Relaxed structures from a DFT study of interstitial H in amorphous In-Zn oxide (In:Zn = 1:5)

They can include metastable forms and reference structures, such as a clean host or a free molecule. Learned potentials proposed many of the starting structures, and made any amorphous part.

A periodic cell (HIn12O78Zn60, charge +1), relaxed in r2SCAN:
151
Lattice="12.1805 0 0 0 12.1805 0 0 0 12.1805" pbc="T T T"
O 4.79 10.482 0.124
Zn 1.224 11.974 0.178
O 9.489 1.375 0.397
O 0.879 1.727 0.78
Zn 5.049 2.671 0.815
Zn 8.949 9.123 0.887
Zn 6.502 10.84 0.89
O 8.657 7.181 1.071
O 4.29 0.904 1.26
Zn 7.803 1.011 1.288
O 11.162 3.847 1.345
In 1.251 4.072 1.285
O 1.074 6.174 1.302
Zn 2.957 6.633 1.339
Zn 10.626 6.985 1.281
O 11 9.003 1.382
In 11.077 1.716 1.538
O 3.379 3.507 1.643
Zn 7.705 4.415 1.555
O 4.096 8.189 1.649
O 1.796 10.795 1.593
O 6.802 2.638 1.664
O 6.091 5.619 1.721
Zn 3.65 10.14 1.683
Zn 0.845 9.069 1.806
O 7.239 9.308 1.865
Zn 2.675 1.683 2.042
Zn 6.966 7.335 2.148
O 9.454 11.503 2.591
O 6.755 12.017 2.582
Zn 4.638 4.673 2.765
Zn 10.745 10.108 3.045
Zn 4.944 0.254 3.101
O 10.825 6.365 3.092
Zn 10.516 4.413 3.158
O 3.325 5.941 3.308
Zn 0.631 6.305 3.312
O 8.555 4.126 3.375
O 1.002 4.253 3.373
O 1.614 8.158 3.354
O 3.889 10.795 3.523
O 10.912 1.85 3.575
Zn 7.013 2.533 3.568
Zn 3.658 7.853 3.558
In 7.836 10.452 3.577
Zn 1.866 11.261 3.569
O 1.912 1.087 3.677
Zn 9.569 0.54 4.1
O 7.393 6.926 4.057
Zn 9.384 7.135 4.125
O 0.145 10.408 4.06
O 5.745 3.909 4.187
O 9.409 9.104 4.151
In 0.526 2.612 4.514
Zn 7.245 5.097 4.593
O 4.823 1.02 4.904
O 7.989 1.605 4.938
Zn 2.497 5.097 4.906
O 11.042 4.054 5.171
O 4.435 8.27 5.235
O 6.707 9.952 5.237
Zn 4.715 10.312 5.227
Zn 6.358 7.929 5.326
In 0.999 8.602 5.299
O 0.927 6.387 5.366
O 2.603 3.161 5.605
O 9.92 11.648 5.632
In 2.844 0.922 5.719
In 9.328 3.052 5.656
Zn 4.615 3.474 5.677
O 2.009 11.126 5.772
In 12.028 11.481 5.937
O 9.901 6.974 6.048
Zn 9.825 9.076 6.042
Zn 6.338 0.949 6.114
O 0.482 1.322 6.126
O 4.003 5.333 6.336
O 8.045 4.564 6.399
In 11.567 5.601 6.521
O 11.703 9.337 6.537
Zn 3.672 7.225 6.73
O 5.632 2.584 7.124
O 7.049 7.692 7.141
O 2.121 8.343 7.106
O 4.582 10.757 7.115
Zn 7.203 9.889 7.151
Zn 2.798 10.209 7.35
O 9.906 2.144 7.478
O 7.163 12.035 7.464
In 9.255 0.01 7.561
Zn 2.316 3.375 7.59
In 8.587 6.306 7.608
Zn 11.899 2.187 7.692
O 0.502 4.048 7.704
O 2.927 1.337 7.792
Zn 7.12 3.559 7.821
O 9.126 9.865 7.81
O 11.331 11.714 7.998
Zn 4.781 5.083 8.148
Zn 11.098 9.85 8.333
O 10.55 5.747 8.406
O 4.322 6.965 8.606
Zn 5.594 11.318 8.629
Zn 4.559 1.985 8.695
Zn 1.096 8.333 8.788
O 6.678 5.28 8.855
O 1.679 10.459 8.911
Zn 1.931 0.282 9.049
O 3.642 3.75 9
In 6.23 7.578 9.144
O 6.59 9.682 9.155
O 0.446 1.486 9.408
Zn 0.02 4.815 9.447
Zn 9.633 2.481 9.499
O 7.694 2.666 9.47
O 9.333 0.454 9.73
O 1.162 6.505 9.686
O 8.524 7.395 9.656
O 11.553 8.7 9.722
Zn 8.47 9.469 9.713
Zn 11.384 0.044 9.848
O 5.316 0.621 9.864
Zn 10.506 7.08 9.854
Zn 3.069 6.87 10.054
Zn 7.283 0.883 10.178
O 10.983 3.488 10.393
Zn 6.957 4.091 10.539
Zn 2.821 10.344 10.472
O 3.277 8.629 10.834
Zn 3.318 4.135 10.891
Zn 0.464 2.471 11.016
O 2.607 12.168 10.956
O 1.439 4.073 11.339
O 6.175 7.282 11.272
O 5.247 3.776 11.422
O 9.363 9.894 11.352
Zn 8.119 6.686 11.478
Zn 4.477 0.143 11.61
O 10.9 6.318 11.622
Zn 0.685 6.589 11.605
Zn 11.443 9.576 11.553
O 11.656 11.537 11.596
O 3.493 5.959 11.739
H 1.894 8.661 11.666
Zn 9.402 11.84 11.653
Zn 10.21 4.438 11.9
O 8.257 4.726 11.864
O 7.328 12.102 11.859
Zn 4.86 8.535 11.972
Zn 5.367 5.675 12.116
O 0.986 8.556 12.068

A periodic cell (HIn12O78Zn60, charge +1), relaxed in HSE06:
151
Lattice="12.1805 0 0 0 12.1805 0 0 0 12.1805" pbc="T T T"
O 4.794 10.479 0.131
Zn 1.21 11.973 0.18
O 9.501 1.353 0.417
O 0.868 1.724 0.782
Zn 5.049 2.676 0.839
Zn 8.957 9.123 0.885
Zn 6.503 10.843 0.892
O 8.662 7.184 1.056
O 4.286 0.908 1.259
Zn 7.8 1.005 1.288
O 11.16 3.852 1.332
In 1.248 4.077 1.29
O 1.074 6.167 1.302
Zn 2.951 6.632 1.339
Zn 10.626 6.992 1.279
O 10.996 9.009 1.395
In 11.079 1.741 1.531
Zn 7.69 4.411 1.548
O 1.79 10.795 1.598
O 6.805 2.629 1.678
O 3.374 3.516 1.653
O 6.085 5.624 1.722
O 4.081 8.189 1.653
Zn 3.643 10.139 1.683
Zn 0.837 9.077 1.811
O 7.249 9.307 1.86
Zn 2.671 1.69 2.034
Zn 6.992 7.328 2.151
O 9.439 11.496 2.622
O 6.751 12.003 2.584
Zn 4.637 4.688 2.782
Zn 4.944 0.242 3.104
O 10.824 6.356 3.086
Zn 10.741 10.115 3.065
Zn 10.518 4.404 3.159
O 3.305 5.936 3.319
Zn 0.629 6.295 3.308
O 8.554 4.134 3.367
O 0.974 4.232 3.366
O 1.599 8.157 3.365
O 3.891 10.786 3.524
O 10.925 1.85 3.555
Zn 7.029 2.565 3.58
Zn 3.64 7.848 3.562
In 7.833 10.442 3.564
Zn 1.87 11.264 3.575
O 1.922 1.093 3.679
Zn 9.583 0.549 4.107
O 7.406 6.925 4.058
Zn 9.399 7.142 4.127
O 0.15 10.406 4.072
O 5.75 3.927 4.202
O 9.404 9.106 4.158
In 0.524 2.594 4.501
Zn 7.267 5.098 4.598
O 4.828 1.005 4.912
O 8.007 1.628 4.947
Zn 2.486 5.098 4.925
O 11.029 4.037 5.178
O 4.455 8.255 5.225
O 6.724 9.951 5.231
Zn 4.728 10.299 5.224
Zn 6.38 7.936 5.326
In 0.979 8.584 5.296
O 0.907 6.38 5.366
O 2.613 3.159 5.6
O 9.945 11.668 5.642
In 2.854 0.938 5.709
In 9.328 3.055 5.69
Zn 4.622 3.49 5.691
O 2.011 11.162 5.77
In 12.04 11.486 5.941
O 9.917 6.972 6.046
Zn 9.837 9.083 6.038
Zn 6.351 0.962 6.119
O 0.475 1.329 6.113
O 8.064 4.572 6.418
O 3.975 5.331 6.362
In 11.561 5.583 6.507
O 11.713 9.342 6.531
Zn 3.687 7.238 6.731
O 5.642 2.593 7.128
O 7.062 7.675 7.143
O 2.115 8.342 7.079
O 4.591 10.725 7.116
Zn 7.206 9.898 7.15
Zn 2.791 10.211 7.322
O 9.908 2.138 7.486
O 7.179 12.035 7.464
In 9.266 0.008 7.56
Zn 2.321 3.376 7.585
In 8.607 6.321 7.597
Zn 11.904 2.183 7.686
O 0.502 4.048 7.691
O 2.931 1.336 7.779
Zn 7.114 3.58 7.837
O 9.131 9.865 7.803
O 11.336 11.717 7.994
Zn 4.755 5.093 8.175
Zn 11.098 9.856 8.32
O 10.559 5.76 8.385
O 4.326 6.985 8.612
Zn 5.598 11.307 8.622
Zn 4.557 1.983 8.688
Zn 1.095 8.323 8.769
O 6.655 5.277 8.868
O 1.688 10.466 8.887
Zn 1.933 0.291 9.047
O 3.633 3.743 9.013
In 6.24 7.565 9.136
O 6.593 9.663 9.144
O 0.448 1.492 9.41
Zn 0.011 4.823 9.422
Zn 9.626 2.475 9.498
O 7.691 2.664 9.477
O 8.528 7.381 9.643
O 9.337 0.449 9.724
O 1.167 6.505 9.683
O 11.558 8.702 9.703
Zn 8.467 9.455 9.704
Zn 11.384 0.058 9.842
Zn 10.511 7.087 9.847
O 5.31 0.608 9.858
Zn 3.074 6.88 10.062
Zn 7.275 0.88 10.177
O 10.981 3.495 10.38
Zn 6.951 4.08 10.545
Zn 2.788 10.335 10.457
Zn 3.321 4.131 10.909
O 3.248 8.631 10.854
Zn 0.46 2.487 11.014
O 2.597 12.156 10.957
O 6.167 7.285 11.259
O 9.361 9.884 11.343
O 5.249 3.776 11.44
O 1.444 4.069 11.362
Zn 8.107 6.681 11.472
Zn 11.44 9.573 11.545
Zn 4.46 0.128 11.61
O 10.902 6.323 11.613
Zn 0.684 6.586 11.603
O 11.656 11.527 11.579
Zn 9.403 11.836 11.644
O 3.493 5.96 11.74
H 1.879 8.652 11.674
Zn 10.213 4.449 11.886
O 8.255 4.726 11.861
O 7.337 12.101 11.859
Zn 4.841 8.534 11.972
Zn 5.363 5.679 12.117
O 0.973 8.551 12.074

A periodic cell (In12O78Zn60), relaxed in r2SCAN:
150
Lattice="12.1805 0 0 0 12.1805 0 0 0 12.1805" pbc="T T T"
Zn 1.2 11.948 0.226
O 4.826 10.479 0.258
O 9.476 1.381 0.419
O 0.903 1.734 0.766
Zn 5.017 2.667 0.758
Zn 8.991 9.094 0.893
O 8.673 7.154 1.038
Zn 6.547 10.831 0.958
In 1.241 4.149 1.224
O 4.272 0.913 1.252
Zn 7.783 1.029 1.285
O 11.183 3.878 1.322
O 1.042 6.269 1.25
Zn 2.946 6.636 1.318
Zn 10.645 6.945 1.273
O 11.066 8.953 1.388
In 11.1 1.748 1.493
Zn 7.696 4.438 1.49
O 6.779 2.658 1.61
O 3.359 3.533 1.602
O 4.054 8.207 1.632
O 6.085 5.649 1.685
Zn 0.944 9.027 1.669
O 1.787 10.823 1.678
Zn 3.638 10.167 1.752
O 7.302 9.294 1.911
Zn 2.662 1.71 2.04
Zn 7.02 7.318 2.169
O 9.509 11.455 2.614
O 6.784 12.036 2.63
Zn 4.649 4.678 2.728
Zn 4.948 0.278 3.106
O 10.798 6.343 3.107
Zn 10.798 10.04 3.053
Zn 10.497 4.385 3.153
O 8.535 4.151 3.303
O 1.006 4.267 3.339
O 3.311 5.93 3.267
Zn 0.602 6.314 3.306
O 1.599 8.149 3.324
O 10.917 1.894 3.532
Zn 7.073 2.569 3.512
Zn 3.641 7.835 3.545
In 7.893 10.449 3.618
O 3.898 10.827 3.578
Zn 1.856 11.269 3.621
O 1.906 1.099 3.683
Zn 9.619 0.55 4.075
O 5.75 3.893 4.14
O 7.383 6.915 4.092
O 0.152 10.394 4.128
Zn 9.378 7.106 4.177
O 9.454 9.076 4.199
In 0.527 2.622 4.508
Zn 7.252 5.071 4.604
O 4.793 1.063 4.913
O 8.011 1.629 4.907
Zn 2.476 5.08 4.872
O 11.038 4.047 5.179
O 4.447 8.238 5.201
O 6.722 9.948 5.242
In 0.98 8.591 5.277
Zn 4.718 10.272 5.251
O 0.862 6.365 5.367
Zn 6.373 7.923 5.386
O 2.567 3.137 5.616
Zn 4.612 3.404 5.614
O 9.931 11.707 5.642
In 9.351 3.026 5.714
In 2.811 0.917 5.754
O 2.024 11.118 5.84
In 12.025 11.461 5.982
Zn 6.356 0.975 6.064
O 0.465 1.318 6.12
O 9.779 6.939 6.136
Zn 9.817 8.996 6.109
O 4.019 5.27 6.25
O 8.039 4.529 6.386
In 11.504 5.59 6.569
O 11.702 9.284 6.582
Zn 3.656 7.149 6.658
O 2.137 8.305 7.03
O 5.623 2.569 7.115
Zn 7.182 9.927 7.174
O 4.643 10.566 7.178
O 6.903 7.771 7.265
Zn 2.816 10.155 7.418
O 7.147 12.071 7.434
O 9.931 2.132 7.527
In 9.246 0.005 7.582
Zn 2.329 3.393 7.594
Zn 11.946 2.155 7.736
O 0.509 4.033 7.747
In 8.415 6.303 7.738
O 2.937 1.244 7.841
Zn 7.165 3.459 7.816
O 9.12 9.881 7.802
O 11.33 11.711 8.017
Zn 4.89 5.029 8.068
O 10.517 5.67 8.44
Zn 11.083 9.861 8.368
O 4.275 6.807 8.511
Zn 5.555 11.398 8.627
Zn 4.553 1.979 8.7
Zn 1.031 8.302 8.669
O 6.754 5.169 8.799
O 1.627 10.311 8.935
O 3.673 3.75 8.961
Zn 2.003 0.124 9.135
In 5.808 7.982 9.206
O 6.667 9.865 9.226
O 0.529 1.411 9.422
O 7.696 2.595 9.502
Zn 0.07 4.813 9.509
Zn 9.636 2.448 9.55
O 1.188 6.552 9.662
O 8.571 7.408 9.657
O 11.523 8.665 9.711
Zn 8.507 9.42 9.723
O 9.345 0.418 9.752
Zn 10.503 7.037 9.839
Zn 11.394 0.046 9.871
O 5.283 0.637 9.918
Zn 3.067 6.972 10.025
Zn 7.267 0.84 10.234
O 3.899 8.728 10.331
O 11.017 3.429 10.42
Zn 6.968 4.085 10.508
Zn 2.402 9.889 10.725
Zn 3.332 4.203 10.831
Zn 0.521 2.432 11.003
O 2.555 11.876 11.003
O 6.195 7.315 11.233
O 1.461 4.066 11.278
O 5.247 3.827 11.403
Zn 8.089 6.705 11.424
O 9.4 9.87 11.371
Zn 11.477 9.573 11.546
Zn 4.38 0.01 11.603
O 10.983 6.324 11.608
Zn 0.721 6.901 11.564
O 11.616 11.563 11.641
O 3.484 6.033 11.702
Zn 9.425 11.82 11.688
O 8.283 4.736 11.815
Zn 10.239 4.47 11.865
O 1.173 8.815 11.883
O 7.364 12.06 11.896
Zn 4.872 8.568 12.019
Zn 5.369 5.727 12.069

A periodic cell (HIn12O78Zn60, charge -1), relaxed in r2SCAN:
151
Lattice="12.1805 0 0 0 12.1805 0 0 0 12.1805" pbc="T T T"
O 9.418 1.457 0.348
O 4.97 10.543 0.338
Zn 1.216 12.053 0.257
O 0.954 1.835 0.759
Zn 5.01 2.712 0.782
Zn 6.727 10.917 0.943
O 8.722 7.168 1.04
Zn 9.009 9.12 1.016
Zn 7.675 1.203 1.129
Zn 10.7 6.959 1.247
O 4.303 0.951 1.294
O 11.181 3.87 1.32
In 1.225 4.13 1.291
O 1.113 6.269 1.292
In 11.101 1.675 1.377
Zn 3.013 6.663 1.355
O 11.081 8.974 1.437
Zn 7.687 4.511 1.469
O 3.364 3.588 1.607
O 4.163 8.205 1.565
Zn 0.955 9.033 1.648
O 1.82 10.81 1.613
O 6.735 2.762 1.675
O 6.082 5.714 1.717
Zn 3.669 10.136 1.688
Zn 2.694 1.75 2.046
O 7.335 9.366 2.014
Zn 7.024 7.388 2.163
O 6.877 12.144 2.608
Zn 4.652 4.682 2.745
O 9.594 11.547 2.663
Zn 5.018 0.195 3.094
O 10.844 6.331 3.077
Zn 10.836 10.117 3.103
O 8.497 4.232 3.229
Zn 10.449 4.349 3.15
O 3.394 5.997 3.327
Zn 0.643 6.334 3.309
O 1.695 8.169 3.275
O 11.072 1.832 3.405
O 1.086 4.29 3.401
Zn 3.778 7.92 3.521
O 3.92 10.763 3.509
Zn 7.191 2.611 3.572
Zn 1.949 11.274 3.563
O 2.014 1.098 3.694
In 7.991 10.588 3.686
Zn 9.685 0.711 4.132
O 5.712 3.849 4.144
O 7.457 6.988 4.058
Zn 9.452 7.185 4.13
O 0.261 10.398 4.093
O 9.521 9.137 4.261
In 0.541 2.618 4.49
Zn 7.184 5.141 4.489
Zn 2.516 5.134 4.919
O 8.113 1.732 5.021
O 4.9 0.561 5.076
O 10.973 3.968 5.083
O 4.636 8.386 5.131
In 1.105 8.629 5.223
O 0.914 6.4 5.346
Zn 6.598 8.17 5.328
O 6.808 10.164 5.331
Zn 4.788 10.493 5.302
O 2.681 3.145 5.636
O 10.04 11.709 5.589
In 2.878 0.917 5.743
Zn 4.66 3.598 5.723
O 2.138 11.055 5.856
In 12.103 11.434 5.943
O 0.567 1.263 6.05
In 9.344 3.186 6.122
O 9.875 6.964 6.084
Zn 6.461 0.982 6.182
Zn 9.901 9.027 6.224
O 7.695 4.499 6.281
O 3.999 5.379 6.364
In 11.492 5.566 6.42
Zn 4.089 7.319 6.638
O 11.848 9.278 6.587
O 2.335 8.244 6.94
O 5.527 2.521 7.118
O 6.95 7.533 7.118
Zn 2.898 10.111 7.433
Zn 6.97 10.251 7.376
O 4.786 10.396 7.353
In 8.459 6.16 7.515
O 10.025 1.914 7.603
Zn 2.299 3.291 7.63
O 0.469 3.852 7.6
In 9.386 12.011 7.568
O 7.277 0.077 7.692
Zn 12.008 1.92 7.72
O 8.979 9.888 7.687
O 2.861 1.249 7.835
O 9.916 4.677 7.768
Zn 6.97 3.533 7.866
O 11.497 11.682 8.035
Zn 4.709 5.094 8.233
Zn 1.289 7.376 8.207
O 11.876 6.426 8.431
Zn 12.061 9.841 8.456
O 4.415 6.998 8.592
Zn 4.533 1.809 8.68
O 6.618 5.221 8.916
O 1.702 10.389 8.936
O 3.633 3.68 9.023
Zn 11.484 4.529 9.015
Zn 2.035 0.179 9.221
In 6.361 7.598 9.151
O 6.786 9.647 9.34
Zn 5.033 10.574 9.33
O 0.528 1.422 9.525
Zn 9.503 2.311 9.546
O 7.573 2.548 9.455
O 8.685 7.233 9.553
Zn 8.869 9.437 9.627
O 9.375 0.309 9.749
O 5.111 0.353 9.838
Zn 7.119 0.578 9.766
Zn 10.669 7.197 9.783
O 11.023 9.074 9.819
Zn 11.37 0.035 9.932
H 1.672 7.061 9.867
Zn 3.298 7.389 10.098
O 10.872 3.385 10.416
O 3.987 9.176 10.378
Zn 6.963 4.017 10.555
Zn 2.231 9.935 10.809
Zn 0.565 2.681 10.899
Zn 3.324 4.312 10.853
O 2.57 11.9 11.069
O 6.293 7.311 11.282
O 5.222 3.895 11.447
O 1.46 4.274 11.358
Zn 8.224 6.706 11.415
O 11.077 6.346 11.538
O 9.194 9.97 11.523
O 3.52 6.198 11.637
Zn 0.836 6.776 11.585
Zn 4.427 0.045 11.677
Zn 11.346 9.686 11.664
Zn 9.224 11.893 11.655
O 7.187 0.066 11.763
O 8.3 4.741 11.801
O 1.081 8.753 11.847
O 11.609 11.66 11.757
Zn 10.258 4.493 11.89
Zn 5.102 8.698 11.971
Zn 5.383 5.78 12.102

A periodic cell (HIn12O78Zn60, charge -1), relaxed in HSE06:
151
Lattice="12.1805 0 0 0 12.1805 0 0 0 12.1805" pbc="T T T"
O 4.966 10.543 0.338
Zn 1.199 12.046 0.26
O 9.44 1.437 0.383
O 0.934 1.829 0.772
Zn 5.01 2.718 0.801
Zn 6.715 10.924 0.944
O 8.725 7.174 1.026
Zn 9.01 9.123 1.003
Zn 7.684 1.189 1.137
O 4.295 0.955 1.291
O 11.183 3.885 1.32
In 1.229 4.136 1.293
O 1.112 6.261 1.293
Zn 10.695 6.971 1.253
In 11.1 1.72 1.4
Zn 3.005 6.668 1.354
O 11.076 8.981 1.445
Zn 7.671 4.503 1.466
O 3.362 3.594 1.62
O 4.145 8.21 1.566
O 1.818 10.814 1.622
O 6.741 2.748 1.682
O 6.075 5.717 1.715
Zn 0.943 9.05 1.655
Zn 3.668 10.143 1.695
Zn 2.69 1.756 2.046
O 7.338 9.362 2.002
Zn 7.05 7.377 2.166
O 6.868 12.127 2.61
O 9.569 11.532 2.693
Zn 4.65 4.696 2.759
Zn 5.014 0.195 3.099
O 10.845 6.34 3.081
Zn 10.825 10.118 3.127
O 8.5 4.241 3.223
Zn 10.451 4.366 3.158
O 3.374 5.995 3.332
Zn 0.645 6.324 3.309
O 1.679 8.168 3.286
O 11.072 1.828 3.415
O 1.07 4.27 3.393
Zn 3.759 7.916 3.524
O 3.921 10.762 3.517
Zn 7.196 2.635 3.582
Zn 1.95 11.276 3.573
O 2.017 1.103 3.698
In 7.973 10.566 3.672
Zn 9.683 0.702 4.143
O 7.466 6.988 4.06
Zn 9.46 7.191 4.149
O 0.261 10.392 4.104
O 5.716 3.867 4.152
O 9.508 9.138 4.273
In 0.538 2.606 4.484
Zn 7.199 5.143 4.497
Zn 2.507 5.128 4.93
O 8.123 1.746 5.022
O 4.895 0.58 5.077
O 10.972 3.967 5.089
O 4.646 8.371 5.124
In 1.078 8.613 5.221
Zn 6.601 8.163 5.336
O 6.812 10.159 5.323
Zn 4.795 10.482 5.301
O 0.898 6.39 5.351
O 2.69 3.142 5.631
O 10.062 11.717 5.605
In 2.88 0.925 5.739
Zn 4.663 3.597 5.728
O 2.134 11.082 5.849
In 12.113 11.439 5.943
O 0.569 1.268 6.039
In 9.352 3.186 6.119
O 9.887 6.961 6.097
Zn 6.464 0.991 6.183
Zn 9.907 9.038 6.229
O 7.718 4.496 6.286
O 3.99 5.375 6.371
In 11.488 5.555 6.424
Zn 4.082 7.317 6.633
O 11.853 9.284 6.582
O 2.323 8.239 6.915
O 5.538 2.53 7.125
O 6.968 7.513 7.118
O 4.774 10.395 7.346
Zn 2.882 10.107 7.409
Zn 6.979 10.264 7.372
In 8.473 6.157 7.511
O 10.021 1.92 7.594
Zn 2.303 3.284 7.625
O 0.473 3.848 7.592
In 9.395 12.017 7.567
O 7.291 0.079 7.686
Zn 12.006 1.917 7.71
O 8.987 9.904 7.688
O 2.866 1.249 7.826
O 9.918 4.678 7.766
Zn 6.978 3.541 7.871
O 11.502 11.693 8.023
Zn 4.704 5.1 8.237
Zn 1.304 7.343 8.188
O 11.883 6.413 8.424
Zn 12.057 9.856 8.45
O 4.428 7.007 8.586
Zn 4.532 1.808 8.675
O 6.614 5.218 8.918
O 1.704 10.394 8.923
O 3.63 3.685 9.025
Zn 11.49 4.516 9.004
In 6.372 7.587 9.139
Zn 2.026 0.183 9.214
O 6.783 9.627 9.32
Zn 5.037 10.566 9.316
O 0.529 1.431 9.518
Zn 9.502 2.316 9.532
O 7.574 2.55 9.46
O 8.687 7.223 9.544
Zn 8.869 9.428 9.619
O 9.386 0.319 9.742
O 5.113 0.35 9.841
Zn 7.121 0.583 9.775
Zn 10.673 7.195 9.769
O 11.033 9.064 9.806
Zn 11.373 0.047 9.92
H 1.687 7.067 9.853
Zn 3.327 7.392 10.102
O 10.873 3.385 10.415
O 3.982 9.185 10.38
Zn 6.958 4.013 10.556
Zn 2.225 9.941 10.792
Zn 0.55 2.665 10.918
Zn 3.325 4.306 10.86
O 2.552 11.904 11.069
O 6.284 7.31 11.267
O 1.47 4.241 11.378
Zn 8.212 6.698 11.409
O 5.223 3.894 11.458
O 11.075 6.352 11.535
O 9.202 9.965 11.511
O 3.514 6.197 11.638
Zn 0.822 6.797 11.6
Zn 9.245 11.894 11.647
Zn 4.403 0.035 11.675
Zn 11.344 9.68 11.652
O 11.614 11.642 11.73
O 7.216 0.059 11.767
O 8.297 4.739 11.803
O 1.084 8.759 11.849
Zn 10.261 4.502 11.88
Zn 5.086 8.697 11.972
Zn 5.377 5.782 12.1

A periodic cell (HIn12O78Zn60, charge +1), relaxed in r2SCAN:
151
Lattice="12.1805 0 0 0 12.1805 0 0 0 12.1805" pbc="T T T"
O 4.84 10.476 0.198
Zn 1.142 12 0.264
O 9.479 1.412 0.405
O 0.857 1.755 0.786
Zn 5.029 2.629 0.775
Zn 8.95 9.128 0.912
Zn 6.532 10.904 0.945
O 8.665 7.18 1.066
O 4.25 0.888 1.239
In 1.221 4.142 1.208
O 1.063 6.266 1.224
Zn 7.797 1.052 1.282
O 11.158 3.893 1.329
Zn 2.979 6.587 1.328
Zn 10.634 6.974 1.273
O 10.998 8.988 1.401
In 11.057 1.772 1.545
Zn 7.7 4.41 1.538
O 3.358 3.529 1.586
O 4.07 8.191 1.593
O 1.789 10.828 1.645
O 6.769 2.65 1.657
O 6.089 5.626 1.711
Zn 0.875 9.063 1.709
Zn 3.634 10.149 1.699
O 7.236 9.311 1.884
Zn 2.66 1.72 2.04
Zn 6.999 7.319 2.162
O 9.465 11.484 2.596
O 6.764 12.059 2.622
Zn 4.637 4.654 2.74
Zn 4.922 0.264 3.099
O 10.836 6.372 3.089
Zn 10.762 10.087 3.058
Zn 10.519 4.43 3.164
O 0.996 4.267 3.313
O 3.324 5.938 3.277
Zn 0.642 6.317 3.289
O 1.605 8.167 3.313
O 8.56 4.116 3.352
Zn 3.65 7.861 3.518
O 3.891 10.798 3.538
O 10.905 1.873 3.582
Zn 7.014 2.515 3.559
In 7.849 10.46 3.599
Zn 1.861 11.27 3.598
O 1.916 1.103 3.68
Zn 9.582 0.536 4.093
O 7.417 6.909 4.06
Zn 9.406 7.136 4.137
O 0.143 10.409 4.096
O 5.74 3.895 4.165
O 9.415 9.103 4.177
In 0.541 2.634 4.502
Zn 7.247 5.075 4.577
O 4.806 1.034 4.913
O 7.991 1.604 4.941
Zn 2.509 5.114 4.904
O 11.061 4.057 5.175
O 4.455 8.256 5.186
O 6.705 9.956 5.244
Zn 4.706 10.297 5.238
Zn 6.377 7.93 5.311
In 0.99 8.607 5.267
O 0.929 6.378 5.352
In 9.351 3.037 5.65
O 2.589 3.169 5.616
O 9.919 11.661 5.637
In 2.826 0.92 5.738
Zn 4.612 3.444 5.652
O 2.011 11.125 5.806
In 12.026 11.485 5.959
Zn 6.332 0.943 6.114
O 0.482 1.334 6.118
O 9.925 6.963 6.054
Zn 9.835 9.06 6.069
O 4.037 5.334 6.293
O 8.048 4.54 6.38
In 11.592 5.583 6.547
O 11.717 9.317 6.564
Zn 3.696 7.224 6.685
O 2.135 8.321 7.048
O 5.623 2.58 7.123
O 7.063 7.682 7.124
O 4.583 10.688 7.136
Zn 7.188 9.894 7.16
Zn 2.792 10.184 7.395
O 9.912 2.145 7.483
O 7.138 12.035 7.48
In 9.234 0.015 7.563
Zn 2.311 3.335 7.61
In 8.593 6.281 7.585
Zn 11.912 2.172 7.71
O 0.516 4.043 7.749
O 2.924 1.289 7.824
Zn 7.13 3.537 7.806
O 9.115 9.874 7.811
O 11.314 11.728 7.999
Zn 4.797 5.065 8.102
O 10.535 5.695 8.403
Zn 11.091 9.876 8.351
O 4.339 6.962 8.568
Zn 4.564 1.965 8.695
Zn 1.017 8.283 8.662
Zn 5.562 11.288 8.657
O 6.681 5.266 8.835
O 1.599 10.352 8.908
O 3.657 3.747 8.982
Zn 1.977 0.185 9.106
In 6.251 7.556 9.126
O 6.586 9.663 9.172
O 0.493 1.443 9.401
Zn 9.619 2.477 9.503
O 7.676 2.646 9.464
Zn 0.109 4.784 9.532
O 8.514 7.384 9.639
O 9.32 0.451 9.731
O 1.18 6.544 9.674
O 11.505 8.663 9.692
Zn 8.475 9.46 9.711
Zn 11.368 0.066 9.848
Zn 10.486 7.037 9.819
O 5.27 0.59 9.89
Zn 3.09 6.786 9.985
Zn 7.247 0.871 10.188
O 10.99 3.452 10.4
Zn 6.961 4.089 10.523
Zn 2.097 10.051 10.749
Zn 3.329 4.102 10.882
O 3.436 8.581 10.86
Zn 0.458 2.412 11.018
O 2.493 11.963 11
O 1.435 4.036 11.26
O 6.206 7.254 11.261
O 5.255 3.768 11.41
O 9.342 9.888 11.364
Zn 8.146 6.682 11.469
Zn 4.342 0.015 11.576
O 10.924 6.337 11.6
Zn 0.667 6.895 11.566
H 2.894 8.325 11.63
Zn 11.376 9.576 11.553
O 11.595 11.563 11.609
O 3.49 5.94 11.709
Zn 9.407 11.856 11.665
O 8.264 4.723 11.848
Zn 10.22 4.454 11.87
O 1.038 8.824 11.924
O 7.356 12.11 11.871
Zn 5.1 8.603 12.037
Zn 5.362 5.666 12.107
